Relaxed surfaces of TiAl7Cu24 (Fm-3m)

Miller indices refer to the conventional cell with roughly a = 11.6 Å. A slab's termination, or an adsorbate's site, needn't be the most stable one. Unless it was free, the lattice is the bulk crystal's, which may come from another functional.

A (110) slab (21 Al, 72 Cu and 3 Ti atoms), relaxed in r2SCAN with the first 32 atoms held:
96
Lattice="8.1953 0 0 0 11.5899 0 0 0 24.983" pbc="T T F"
Cu 4.098 4.319 11.448
Cu 4.098 7.271 11.448
Cu 2.033 0 11.471
Cu 6.162 0 11.471
Cu 4.098 1.446 11.491
Cu 0 1.476 11.525
Al 2.049 2.897 11.486
Al 6.146 2.897 11.486
Cu 0 4.349 11.482
Cu 2.065 5.795 11.502
Cu 6.131 5.795 11.502
Cu 0 7.241 11.482
Al 2.049 8.692 11.486
Al 6.146 8.692 11.486
Cu 0 10.114 11.525
Cu 4.098 10.144 11.491
Al 0 0 13.535
Al 4.098 0 13.535
Cu 2.053 1.446 13.535
Cu 6.142 1.446 13.535
Cu 0 2.897 13.535
Cu 4.098 2.92 13.535
Cu 2.01 4.319 13.535
Cu 6.185 4.319 13.535
Al 0 5.795 13.535
Ti 4.098 5.795 13.535
Cu 2.01 7.271 13.535
Cu 6.185 7.271 13.535
Cu 0 8.692 13.535
Cu 4.098 8.67 13.535
Cu 2.053 10.144 13.535
Cu 6.142 10.144 13.535
Cu 0 1.488 7.31
Al 2.043 2.888 7.322
Al 6.152 2.888 7.322
Al 2.043 8.702 7.322
Al 6.152 8.702 7.322
Cu 0 10.102 7.31
Cu 4.098 1.459 7.418
Cu 0 4.283 7.435
Cu 4.098 4.307 7.426
Cu 0 7.307 7.435
Cu 4.098 7.283 7.426
Cu 4.098 10.131 7.418
Cu 2.038 0 7.477
Cu 6.157 0 7.477
Cu 2.054 5.795 7.489
Cu 6.141 5.795 7.489
Ti 0 0 9.341
Al 4.098 0 9.412
Al 0 5.795 9.405
Al 4.098 5.795 9.419
Cu 2.089 1.509 9.453
Cu 6.106 1.509 9.453
Cu 0 2.852 9.486
Cu 4.098 2.914 9.456
Cu 2.037 4.319 9.453
Cu 6.158 4.319 9.453
Cu 2.037 7.271 9.453
Cu 6.158 7.271 9.453
Cu 0 8.737 9.486
Cu 4.098 8.676 9.456
Cu 2.089 10.081 9.453
Cu 6.106 10.081 9.453
Cu 2.074 5.795 15.531
Cu 6.122 5.795 15.531
Cu 2.044 0 15.555
Cu 6.151 0 15.555
Cu 0 1.41 15.565
Cu 4.098 1.429 15.583
Al 2.033 2.907 15.599
Al 6.163 2.907 15.599
Cu 4.098 4.35 15.631
Cu 0 4.392 15.571
Cu 0 7.198 15.571
Cu 4.098 7.24 15.631
Al 2.033 8.683 15.599
Al 6.163 8.683 15.599
Cu 0 10.18 15.565
Cu 4.098 10.161 15.583
Cu 0 2.865 17.547
Cu 0 8.725 17.547
Cu 2.101 1.455 17.577
Cu 6.095 1.455 17.577
Cu 4.098 2.917 17.591
Cu 2.031 4.372 17.605
Cu 6.164 4.372 17.605
Cu 2.031 7.218 17.605
Cu 6.164 7.218 17.605
Cu 4.098 8.673 17.591
Cu 2.101 10.135 17.577
Cu 6.095 10.135 17.577
Al 4.098 0 17.739
Al 0 5.795 17.681
Al 4.098 5.795 17.708
Ti 0 0 17.758

A (111) slab (14 Al, 48 Cu and 2 Ti atoms), relaxed in r2SCAN with the first 24 atoms held:
64
Lattice="8.1953 0 0 -4.0977 7.0973 0 0 0 28.1286" pbc="T T F"
Cu 0 2.411 12.383
Cu 4.098 2.366 12.372
Cu -2.01 5.892 12.383
Cu 2.01 5.892 12.383
Cu 2.033 1.174 13.19
Cu 6.162 1.174 13.19
Cu 0 4.732 13.203
Cu 4.098 4.75 13.19
Cu 4.098 0.005 14.041
Cu 2.053 3.546 14.041
Cu 6.142 3.546 14.041
Cu 0 0 14.087
Al 0 2.366 14.876
Al 4.098 2.366 14.876
Al -2.049 5.914 14.876
Al 2.049 5.914 14.876
Cu 2.053 1.185 15.711
Cu 6.142 1.185 15.711
Cu 0 4.732 15.665
Cu 4.098 4.726 15.711
Cu 0 0 16.549
Cu -2.033 3.558 16.562
Cu 2.033 3.558 16.562
Cu 0 7.079 16.562
Cu -0.144 2.433 7.626
Cu 1.919 6.006 7.626
Al 5.856 1.351 7.985
Al -0.232 4.865 8.112
Al 1.933 1.185 8.344
Al 4.038 4.831 8.344
Cu 1.866 3.654 8.734
Cu 7.923 0.157 8.798
Cu 4.073 0.012 9.007
Cu 6.124 3.564 9.007
Cu 3.966 2.442 9.583
Cu -2.193 5.998 9.701
Cu 0.043 2.377 10.011
Cu 2.06 5.872 10.011
Cu 6.04 1.244 10.526
Cu -0.108 4.794 10.633
Cu 2.167 1.18 10.772
Cu 4.16 4.63 10.772
Ti 8.163 0.019 11.43
Al 2.008 3.572 11.386
Al -2.017 3.514 11.536
Al 0.046 7.087 11.536
Cu 0.053 2.304 17.33
Cu 4.046 2.395 17.338
Cu 2.129 5.899 17.33
Cu -2.112 5.951 17.285
Al 6.12 1.198 18.106
Ti -0.004 4.734 18.241
Al 2.089 1.12 18.424
Al 4.173 4.728 18.424
Cu 8.147 0.028 19.04
Cu 2.108 3.514 19.053
Cu -1.994 3.465 19.252
Cu 0.1 7.092 19.252
Cu 4.126 2.349 19.743
Cu -2.023 5.899 19.695
Cu 0.106 2.367 19.784
Cu 2.101 5.822 19.784
Cu 6.24 1.129 20.433
Cu 0.01 4.726 20.581

A (331) slab (28 Al, 96 Cu and 4 Ti atoms), relaxed in r2SCAN with the first 51 atoms held:
128
Lattice="8.1953 0 0 4.0977 17.8613 0 0 0 25.386" pbc="T T F"
Cu 2.01 5.144 10.686
Cu 6.185 5.144 10.686
Cu 4.098 14.097 10.676
Cu 4.098 3.782 11.007
Cu 8.195 3.76 11.012
Cu 6.162 12.695 11.028
Cu 10.228 12.695 11.028
Cu 2.053 2.347 11.345
Cu 6.142 2.347 11.345
Cu 8.195 11.245 11.313
Cu 4.098 11.283 11.34
Al 4.098 0.94 11.677
Al 8.195 0.94 11.677
Al 6.146 9.871 11.677
Al 10.244 9.871 11.677
Cu 4.098 8.496 12.041
Cu 8.195 8.459 12.014
Cu 6.151 17.394 12.009
Cu 10.24 17.394 12.009
Cu 2.065 7.047 12.326
Cu 6.131 7.047 12.326
Cu 4.098 15.981 12.342
Cu 8.195 15.959 12.347
Cu 4.098 5.623 12.718
Cu 8.195 5.645 12.678
Cu 6.108 14.598 12.668
Cu 10.283 14.598 12.668
Al 2.049 4.23 13.006
Al 6.146 4.23 13.006
Al 4.098 13.161 13.006
Ti 8.195 13.161 13.006
Cu 4.098 2.816 13.335
Cu 8.195 2.838 13.295
Cu 6.108 11.724 13.345
Cu 10.283 11.724 13.345
Cu 2.033 1.414 13.687
Cu 6.162 1.414 13.687
Cu 4.098 10.341 13.671
Cu 8.195 10.362 13.666
Cu 4.098 0.002 13.998
Cu 6.151 8.928 14.004
Cu 10.24 8.928 14.004
Cu 4.098 17.826 13.972
Al 4.098 7.521 14.336
Al 8.195 7.521 14.336
Al 6.146 16.451 14.336
Al 10.244 16.451 14.336
Cu 2.044 6.114 14.668
Cu 6.151 6.114 14.668
Cu 4.098 15.039 14.673
Cu 8.195 15.077 14.7
Cu 6.015 1.221 7.645
Cu 4.074 10.121 7.595
Ti 4.19 17.737 7.715
Al 6.185 8.829 7.761
Al 10.164 8.82 7.751
Al 8.03 17.75 7.75
Cu 4.083 7.524 7.924
Cu 10.178 16.496 8.044
Cu 8.166 7.392 8.105
Cu 6.167 16.272 8.161
Cu 6.082 6.116 8.431
Cu 2.067 6.152 8.434
Cu 8.228 15.014 8.411
Cu 4.033 15.08 8.404
Cu 4.034 4.669 8.605
Cu 8.208 4.759 8.695
Cu 10.237 13.635 8.704
Cu 6.131 13.687 8.692
Al 6.128 3.405 8.909
Al 4.094 12.295 8.936
Al 2.014 3.264 8.994
Al 8.179 12.229 8.973
Cu 8.105 1.981 9.212
Cu 6.078 10.888 9.234
Cu 10.301 10.875 9.232
Cu 4.137 1.947 9.263
Cu 8.185 9.549 9.434
Cu 2.035 0.595 9.516
Cu 6.214 0.416 9.824
Cu 4.106 9.335 9.816
Cu 6.249 8.038 10.077
Cu 1.945 8.057 10.079
Cu 4.201 16.934 10.073
Cu 8.171 16.939 10.074
Ti 4.095 6.587 10.255
Al 10.272 15.538 10.309
Al 8.2 6.552 10.386
Al 6.172 15.464 10.418
Cu 8.225 14.095 10.652
Cu 4.1 4.786 14.915
Cu 6.175 13.603 14.934
Cu 10.23 13.691 14.869
Cu 8.2 4.662 14.972
Cu 2.168 3.36 15.245
Cu 6.039 3.367 15.25
Cu 4.021 12.277 15.245
Cu 8.304 12.268 15.313
Al 6.172 10.909 15.592
Ti 8.2 1.918 15.691
Al 4.112 1.741 15.896
Al 10.256 10.662 15.9
Cu 2.046 0.347 16.092
Cu 6.178 0.336 16.103
Cu 4.19 9.313 16.057
Cu 8.142 9.297 16.081
Cu 2.075 7.969 16.282
Cu 4.12 16.859 16.33
Cu 8.206 16.873 16.309
Cu 6.154 7.868 16.355
Cu 8.229 6.548 16.649
Cu 6.157 15.46 16.634
Cu 10.273 15.478 16.643
Cu 4.094 6.545 16.654
Al 4.124 14.132 17.042
Al 2.041 5.204 17.06
Al 6.186 5.222 17.055
Al 8.21 14.166 17.069
Cu 4.116 3.889 17.169
Cu 10.259 12.817 17.154
Cu 6.176 12.787 17.304
Cu 2.024 2.447 17.434
Cu 6.202 2.443 17.437
Cu 8.207 3.875 17.385
Cu 4.141 11.411 17.42
Cu 8.2 11.376 17.472
Cu 6.155 9.944 17.688
Cu 8.212 1.001 17.828
